Relaxed crystal structures

PbY2ZrO6 (R3), relaxed in r2SCAN:
{"group": "R3", "cell": {"a": 5.852, "c": 14.705}, "sites": [["Pb", "3a", 0, 0, 0.29], ["Y", "3a", 0, 0, 0.8107], ["Zr", "3a", 0, 0, 0.0274], ["Y", "3a", 0, 0, 0.5236], ["O", "9b", 0.034, 0.3284, 0.0952], ["O", "9b", 0.6286, 0.8997, 0.5937]]}

CaY2ZrO6 (R3), relaxed in r2SCAN:
{"group": "R3", "cell": {"a": 5.728, "c": 14.739}, "sites": [["Ca", "3a", 0, 0, 0.29], ["Y", "3a", 0, 0, 0.7933], ["Zr", "3a", 0, 0, 0.0085], ["Y", "3a", 0, 0, 0.5119], ["O", "9b", 0.0408, 0.3406, 0.0739], ["O", "9b", 0.6238, 0.9305, 0.5758]]}

PbY2ZrO6 (R3), relaxed in r2SCAN:
{"group": "R3", "cell": {"a": 5.794, "c": 15.081}, "sites": [["Pb", "3a", 0, 0, 0.29], ["Y", "3a", 0, 0, 0.8033], ["Y", "3a", 0, 0, 0.0202], ["Zr", "3a", 0, 0, 0.5134], ["O", "9b", 0.0497, 0.3673, 0.0862], ["O", "9b", 0.6526, 0.8995, 0.5787]]}

PbY2ZrO6 (R3), relaxed in r2SCANh:
{"group": "R3", "cell": {"a": 5.784, "c": 15.04}, "sites": [["Pb", "3a", 0, 0, 0.29], ["Y", "3a", 0, 0, 0.8032], ["Y", "3a", 0, 0, 0.0199], ["Zr", "3a", 0, 0, 0.5132], ["O", "9b", 0.0502, 0.3678, 0.0859], ["O", "9b", 0.6527, 0.8992, 0.5785]]}

PbY2ZrO6 (R3), relaxed in r2SCAN:
{"group": "R3", "cell": {"a": 5.8, "c": 15.352}, "sites": [["Pb", "3a", 0, 0, 0.29], ["Zr", "3a", 0, 0, 0.8148], ["Y", "3a", 0, 0, 0.0243], ["Y", "3a", 0, 0, 0.5149], ["O", "9b", -0.0016, 0.3467, 0.0913], ["O", "9b", 0.6248, 0.9135, 0.5793]]}

BaPbZr2O6 (Pmc21), relaxed in r2SCAN:
{"group": "Pmc2_1", "cell": {"a": 8.357, "b": 5.939, "c": 5.963}, "sites": [["Pb", "2a", 0, 0.8, 0.07], ["Ba", "2b", 0.5, 0.7547, 0.0155], ["Zr", "4c", 0.2506, 0.258, 0.0141], ["O", "2a", 0, 0.2389, 0.9758], ["O", "2b", 0.5, 0.2204, 1.0003], ["O", "4c", 0.2684, 0.493, 0.2608], ["O", "4c", 0.2389, 0.9805, 0.2288]]}

BaPbZr2O6 (Imm2), relaxed in r2SCAN:
{"group": "Imm2", "cell": {"a": 5.921, "b": 8.336, "c": 5.991}, "sites": [["Ba", "2a", 0, 0, 0], ["Pb", "2b", 0, 0.5, 0.0631], ["Zr", "4d", 0, 0.246, 0.496], ["O", "2a", 0, 0, 0.4496], ["O", "2b", 0, 0.5, 0.4744], ["O", "8e", 0.2424, 0.2686, 0.2235]]}
